Relaxed point defects in ThAcNi4 (P4/nmm)

Each is one defect in a periodic cell, named by the atoms that it adds and removes. Nearby atoms may have rearranged, and its site needn't be the most stable one. Unless it was free, the lattice is the bulk crystal's, which may come from another functional.

One interstitial H atom (Ac4HNi16Th4), relaxed in r2SCAN with the lattice free:
25
Lattice="3.9317 -3.9318 0 -3.9997 -0.068 14.3935 0 0.0001 -28.7869" pbc="T T T"
Ni 2.836 -2.999 -25.506
Ni 0.934 -1.097 -25.506
Ac 0.979 -2.954 -20.119
Ni -0.986 -0.988 -19.437
Ni 2.898 -3.061 -17.76
Ni 0.873 -1.036 -17.76
Ni -0.986 -0.988 -16.066
Th 0.979 -2.954 -15.73
Th -0.986 -0.988 -13.026
Ni 0.979 -2.954 -12.425
Ni 0.979 -2.954 -9.928
Ac -0.986 -0.988 -8.905
H 0.979 -2.954 -8.35
Ac 0.979 -2.954 -5.552
Ni -0.986 -0.988 -4.522
Ni -0.986 -0.988 -1.999
Th 0.979 -2.954 -1.453
Th -0.986 -0.988 1.25
Ni 0.979 -2.954 1.591
Ni -0.877 -2.909 3.281
Ni -2.907 -0.879 3.281
Ni 0.979 -2.954 4.949
Ac -0.986 -0.988 5.65
Ni -0.939 -2.848 11.027
Ni -2.846 -0.941 11.027
